Relaxed surfaces of WTi4Ge5Sb5 (P4/nmm)

Miller indices refer to the conventional cell with roughly a = 3.7 Å, c = 40.9 Å. A slab's termination, or an adsorbate's site, needn't be the most stable one. Unless it was free, the lattice is the bulk crystal's, which may come from another functional.

A (001) slab (10 Ge, 10 Sb, 8 Ti and 2 W atoms), relaxed in RPBE:
30
Lattice="3.7556 0 0 0 3.7556 0 0 0 54.1332" pbc="T T F"
Sb 2.817 2.817 7.209
W 0.939 0.939 8.511
Ge 2.817 0.939 10.441
Ge 0.939 2.817 10.441
Ti 2.817 2.817 12.461
Sb 0.939 0.939 13.622
Sb 2.817 2.817 15.557
Ti 0.939 0.939 16.679
Ge 2.817 0.939 18.739
Ge 0.939 2.817 18.739
Ti 2.817 2.817 20.8
Sb 0.939 0.939 21.932
Sb 2.817 2.817 23.872
Ti 0.939 0.939 25.005
Ge 2.817 0.939 27.067
Ge 0.939 2.817 27.067
Ti 2.817 2.817 29.128
Sb 0.939 0.939 30.261
Sb 2.817 2.817 32.201
Ti 0.939 0.939 33.333
Ge 2.817 0.939 35.394
Ge 0.939 2.817 35.394
Ti 2.817 2.817 37.454
Sb 0.939 0.939 38.576
Sb 2.817 2.817 40.511
Ti 0.939 0.939 41.673
Ge 2.817 0.939 43.692
Ge 0.939 2.817 43.692
W 2.817 2.817 45.622
Sb 0.939 0.939 46.924

A (001) slab with H added as an adsorbate (40 Ge, 1 H, 40 Sb, 32 Ti and 8 W atoms), relaxed in RPBE with the first 64 atoms held:
121
Lattice="7.5112 0 0 0 7.5112 0 0 0 54.1332" pbc="T T F"
Sb 2.817 2.817 5.959
Sb 6.572 2.817 5.959
Sb 2.817 6.572 5.959
Sb 6.572 6.572 5.959
W 0.939 0.939 7.261
W 4.695 0.939 7.261
W 0.939 4.695 7.261
W 4.695 4.695 7.261
Ge 2.817 0.939 9.191
Ge 6.572 0.939 9.191
Ge 0.939 2.817 9.191
Ge 4.695 2.817 9.191
Ge 2.817 4.695 9.191
Ge 6.572 4.695 9.191
Ge 0.939 6.572 9.191
Ge 4.695 6.572 9.191
Ti 2.817 2.817 11.211
Ti 6.572 2.817 11.211
Ti 2.817 6.572 11.211
Ti 6.572 6.572 11.211
Sb 0.939 0.939 12.372
Sb 4.695 0.939 12.372
Sb 0.939 4.695 12.372
Sb 4.695 4.695 12.372
Sb 2.817 2.817 14.307
Sb 6.572 2.817 14.307
Sb 2.817 6.572 14.307
Sb 6.572 6.572 14.307
Ti 0.939 0.939 15.429
Ti 4.695 0.939 15.429
Ti 0.939 4.695 15.429
Ti 4.695 4.695 15.429
Ge 2.817 0.939 17.489
Ge 6.572 0.939 17.489
Ge 0.939 2.817 17.489
Ge 4.695 2.817 17.489
Ge 2.817 4.695 17.489
Ge 6.572 4.695 17.489
Ge 0.939 6.572 17.489
Ge 4.695 6.572 17.489
Ti 2.817 2.817 19.55
Ti 6.572 2.817 19.55
Ti 2.817 6.572 19.55
Ti 6.572 6.572 19.55
Sb 0.939 0.939 20.682
Sb 4.695 0.939 20.682
Sb 0.939 4.695 20.682
Sb 4.695 4.695 20.682
Sb 2.817 2.817 22.622
Sb 6.572 2.817 22.622
Sb 2.817 6.572 22.622
Sb 6.572 6.572 22.622
Ti 0.939 0.939 23.755
Ti 4.695 0.939 23.755
Ti 0.939 4.695 23.755
Ti 4.695 4.695 23.755
Ge 2.817 0.939 25.817
Ge 6.572 0.939 25.817
Ge 0.939 2.817 25.817
Ge 4.695 2.817 25.817
Ge 2.817 4.695 25.817
Ge 6.572 4.695 25.817
Ge 0.939 6.572 25.817
Ge 4.695 6.572 25.817
Ti 2.817 2.817 27.878
Ti 6.572 2.817 27.878
Ti 2.817 6.572 27.878
Ti 6.572 6.572 27.878
Sb 0.939 0.939 29.006
Sb 4.695 0.939 29.006
Sb 0.939 4.695 29.006
Sb 4.695 4.695 29.006
Sb 2.817 2.817 30.958
Sb 6.572 2.817 30.959
Sb 2.817 6.572 30.959
Sb 6.572 6.572 30.959
Ti 0.939 0.939 32.087
Ti 4.694 0.939 32.087
Ti 0.939 4.694 32.087
Ti 4.694 4.694 32.087
Ge 2.817 0.939 34.148
Ge 6.572 0.939 34.149
Ge 0.939 2.817 34.148
Ge 4.694 2.817 34.148
Ge 2.817 4.694 34.148
Ge 6.572 4.695 34.149
Ge 0.939 6.572 34.149
Ge 4.695 6.572 34.149
Ti 2.817 2.817 36.21
Ti 6.572 2.817 36.207
Ti 2.817 6.572 36.207
Ti 6.572 6.572 36.207
Sb 0.937 0.937 37.329
Sb 4.696 0.937 37.329
Sb 0.937 4.696 37.329
Sb 4.696 4.696 37.329
Sb 2.817 2.817 39.272
Sb 6.572 2.817 39.271
Sb 2.817 6.572 39.271
Sb 6.572 6.572 39.274
Ti 0.942 0.942 40.43
Ti 4.691 0.942 40.43
Ti 0.942 4.691 40.43
Ti 4.691 4.691 40.43
Ge 6.572 0.949 42.443
Ge 6.572 4.685 42.443
Ge 0.949 6.572 42.443
Ge 4.685 6.572 42.443
Ge 2.817 0.936 42.461
Ge 0.936 2.817 42.461
Ge 4.698 2.817 42.461
Ge 2.817 4.698 42.461
W 2.817 2.817 44.408
W 6.572 2.817 44.413
W 2.817 6.572 44.413
W 6.572 6.572 44.354
Sb 0.903 0.903 45.706
Sb 4.73 0.903 45.706
Sb 0.903 4.73 45.706
Sb 4.73 4.73 45.706
H 2.817 2.817 46.151

A (001) slab with OH added as an adsorbate (40 Ge, 1 H, 1 O, 40 Sb, 32 Ti and 8 W atoms), relaxed in RPBE with the first 64 atoms held:
122
Lattice="7.5112 0 0 0 7.5112 0 0 0 54.1332" pbc="T T F"
Sb 2.817 2.817 5.959
Sb 6.572 2.817 5.959
Sb 2.817 6.572 5.959
Sb 6.572 6.572 5.959
W 0.939 0.939 7.261
W 4.695 0.939 7.261
W 0.939 4.695 7.261
W 4.695 4.695 7.261
Ge 2.817 0.939 9.191
Ge 6.572 0.939 9.191
Ge 0.939 2.817 9.191
Ge 4.695 2.817 9.191
Ge 2.817 4.695 9.191
Ge 6.572 4.695 9.191
Ge 0.939 6.572 9.191
Ge 4.695 6.572 9.191
Ti 2.817 2.817 11.211
Ti 6.572 2.817 11.211
Ti 2.817 6.572 11.211
Ti 6.572 6.572 11.211
Sb 0.939 0.939 12.372
Sb 4.695 0.939 12.372
Sb 0.939 4.695 12.372
Sb 4.695 4.695 12.372
Sb 2.817 2.817 14.307
Sb 6.572 2.817 14.307
Sb 2.817 6.572 14.307
Sb 6.572 6.572 14.307
Ti 0.939 0.939 15.429
Ti 4.695 0.939 15.429
Ti 0.939 4.695 15.429
Ti 4.695 4.695 15.429
Ge 2.817 0.939 17.489
Ge 6.572 0.939 17.489
Ge 0.939 2.817 17.489
Ge 4.695 2.817 17.489
Ge 2.817 4.695 17.489
Ge 6.572 4.695 17.489
Ge 0.939 6.572 17.489
Ge 4.695 6.572 17.489
Ti 2.817 2.817 19.55
Ti 6.572 2.817 19.55
Ti 2.817 6.572 19.55
Ti 6.572 6.572 19.55
Sb 0.939 0.939 20.682
Sb 4.695 0.939 20.682
Sb 0.939 4.695 20.682
Sb 4.695 4.695 20.682
Sb 2.817 2.817 22.622
Sb 6.572 2.817 22.622
Sb 2.817 6.572 22.622
Sb 6.572 6.572 22.622
Ti 0.939 0.939 23.755
Ti 4.695 0.939 23.755
Ti 0.939 4.695 23.755
Ti 4.695 4.695 23.755
Ge 2.817 0.939 25.817
Ge 6.572 0.939 25.817
Ge 0.939 2.817 25.817
Ge 4.695 2.817 25.817
Ge 2.817 4.695 25.817
Ge 6.572 4.695 25.817
Ge 0.939 6.572 25.817
Ge 4.695 6.572 25.817
Ti 2.817 2.817 27.879
Ti 6.572 2.817 27.879
Ti 2.817 6.572 27.879
Ti 6.573 6.572 27.879
Sb 0.939 0.939 29.008
Sb 4.695 0.939 29.008
Sb 0.939 4.694 29.008
Sb 4.695 4.694 29.008
Sb 2.817 2.816 30.958
Sb 6.573 2.816 30.958
Sb 2.817 6.572 30.958
Sb 6.573 6.572 30.959
Ti 0.94 0.939 32.087
Ti 4.695 0.939 32.088
Ti 0.94 4.693 32.088
Ti 4.694 4.693 32.087
Ge 2.817 0.939 34.15
Ge 6.573 0.938 34.15
Ge 0.94 2.816 34.15
Ge 4.695 2.816 34.15
Ge 2.817 4.693 34.15
Ge 6.573 4.693 34.15
Ge 0.94 6.572 34.15
Ge 4.695 6.572 34.15
Ti 2.818 2.815 36.213
Ti 6.573 2.816 36.21
Ti 2.818 6.571 36.21
Ti 6.573 6.571 36.208
Sb 0.938 0.935 37.333
Sb 4.698 0.935 37.334
Sb 0.938 4.696 37.332
Sb 4.698 4.696 37.333
Sb 2.818 2.815 39.27
Sb 6.575 2.816 39.273
Sb 2.818 6.57 39.273
Sb 6.575 6.57 39.287
Ti 0.951 0.949 40.429
Ti 4.685 0.949 40.429
Ti 0.952 4.681 40.434
Ti 4.685 4.682 40.429
Ge 6.576 0.958 42.433
Ge 6.574 4.675 42.433
Ge 0.958 6.57 42.433
Ge 4.675 6.568 42.433
Ge 2.82 0.953 42.483
Ge 0.964 2.814 42.491
Ge 4.68 2.813 42.483
Ge 2.82 4.67 42.491
W 6.572 6.572 44.334
W 2.837 2.796 44.444
W 6.577 2.822 44.413
W 2.811 6.567 44.413
Sb 4.809 0.824 45.674
Sb 0.849 0.859 45.701
Sb 0.835 4.798 45.687
Sb 4.774 4.784 45.701
O 2.723 2.91 46.519
H 3.301 2.332 47.057

A (001) slab with OH added as an adsorbate (40 Ge, 1 H, 1 O, 40 Sb, 32 Ti and 8 W atoms), relaxed in RPBE with the first 64 atoms held:
122
Lattice="7.5112 0 0 0 7.5112 0 0 0 54.1332" pbc="T T F"
Sb 2.817 2.817 5.959
Sb 6.572 2.817 5.959
Sb 2.817 6.572 5.959
Sb 6.572 6.572 5.959
W 0.939 0.939 7.261
W 4.695 0.939 7.261
W 0.939 4.695 7.261
W 4.695 4.695 7.261
Ge 2.817 0.939 9.191
Ge 6.572 0.939 9.191
Ge 0.939 2.817 9.191
Ge 4.695 2.817 9.191
Ge 2.817 4.695 9.191
Ge 6.572 4.695 9.191
Ge 0.939 6.572 9.191
Ge 4.695 6.572 9.191
Ti 2.817 2.817 11.211
Ti 6.572 2.817 11.211
Ti 2.817 6.572 11.211
Ti 6.572 6.572 11.211
Sb 0.939 0.939 12.372
Sb 4.695 0.939 12.372
Sb 0.939 4.695 12.372
Sb 4.695 4.695 12.372
Sb 2.817 2.817 14.307
Sb 6.572 2.817 14.307
Sb 2.817 6.572 14.307
Sb 6.572 6.572 14.307
Ti 0.939 0.939 15.429
Ti 4.695 0.939 15.429
Ti 0.939 4.695 15.429
Ti 4.695 4.695 15.429
Ge 2.817 0.939 17.489
Ge 6.572 0.939 17.489
Ge 0.939 2.817 17.489
Ge 4.695 2.817 17.489
Ge 2.817 4.695 17.489
Ge 6.572 4.695 17.489
Ge 0.939 6.572 17.489
Ge 4.695 6.572 17.489
Ti 2.817 2.817 19.55
Ti 6.572 2.817 19.55
Ti 2.817 6.572 19.55
Ti 6.572 6.572 19.55
Sb 0.939 0.939 20.682
Sb 4.695 0.939 20.682
Sb 0.939 4.695 20.682
Sb 4.695 4.695 20.682
Sb 2.817 2.817 22.622
Sb 6.572 2.817 22.622
Sb 2.817 6.572 22.622
Sb 6.572 6.572 22.622
Ti 0.939 0.939 23.755
Ti 4.695 0.939 23.755
Ti 0.939 4.695 23.755
Ti 4.695 4.695 23.755
Ge 2.817 0.939 25.817
Ge 6.572 0.939 25.817
Ge 0.939 2.817 25.817
Ge 4.695 2.817 25.817
Ge 2.817 4.695 25.817
Ge 6.572 4.695 25.817
Ge 0.939 6.572 25.817
Ge 4.695 6.572 25.817
Ti 2.817 2.816 27.879
Ti 6.572 2.816 27.879
Ti 2.817 6.572 27.879
Ti 6.572 6.572 27.879
Sb 0.939 0.938 29.008
Sb 4.695 0.938 29.008
Sb 0.939 4.694 29.008
Sb 4.695 4.694 29.008
Sb 2.817 2.815 30.958
Sb 6.572 2.815 30.958
Sb 2.817 6.571 30.958
Sb 6.572 6.571 30.958
Ti 0.939 0.937 32.086
Ti 4.695 0.937 32.087
Ti 0.939 4.693 32.087
Ti 4.695 4.693 32.087
Ge 2.817 0.937 34.15
Ge 6.573 0.937 34.15
Ge 0.939 2.815 34.15
Ge 4.695 2.815 34.149
Ge 2.817 4.692 34.149
Ge 6.572 4.692 34.149
Ge 0.939 6.57 34.15
Ge 4.695 6.57 34.149
Ti 2.817 2.814 36.208
Ti 6.572 2.814 36.208
Ti 2.817 6.57 36.208
Ti 6.572 6.57 36.208
Sb 0.939 0.936 37.334
Sb 4.695 0.936 37.331
Sb 0.939 4.692 37.331
Sb 4.695 4.692 37.329
Sb 2.811 2.808 39.268
Sb 6.578 2.808 39.268
Sb 2.811 6.575 39.267
Sb 6.578 6.575 39.267
Ti 0.939 0.935 40.449
Ti 4.695 0.936 40.429
Ti 0.939 4.692 40.429
Ti 4.695 4.691 40.408
Ge 4.695 2.818 42.414
Ge 2.821 4.691 42.415
Ge 6.568 4.691 42.415
Ge 4.695 6.564 42.413
Ge 2.829 0.935 42.476
Ge 6.56 0.935 42.476
Ge 0.939 2.825 42.476
Ge 0.939 6.557 42.477
W 2.883 2.879 44.388
W 6.506 2.879 44.388
W 2.885 6.502 44.389
W 6.504 6.502 44.389
Sb 0.939 0.934 45.428
Sb 4.695 0.936 45.722
Sb 0.939 4.692 45.726
Sb 4.695 4.689 45.734
O 0.939 0.841 47.451
H 0.939 1.749 47.802
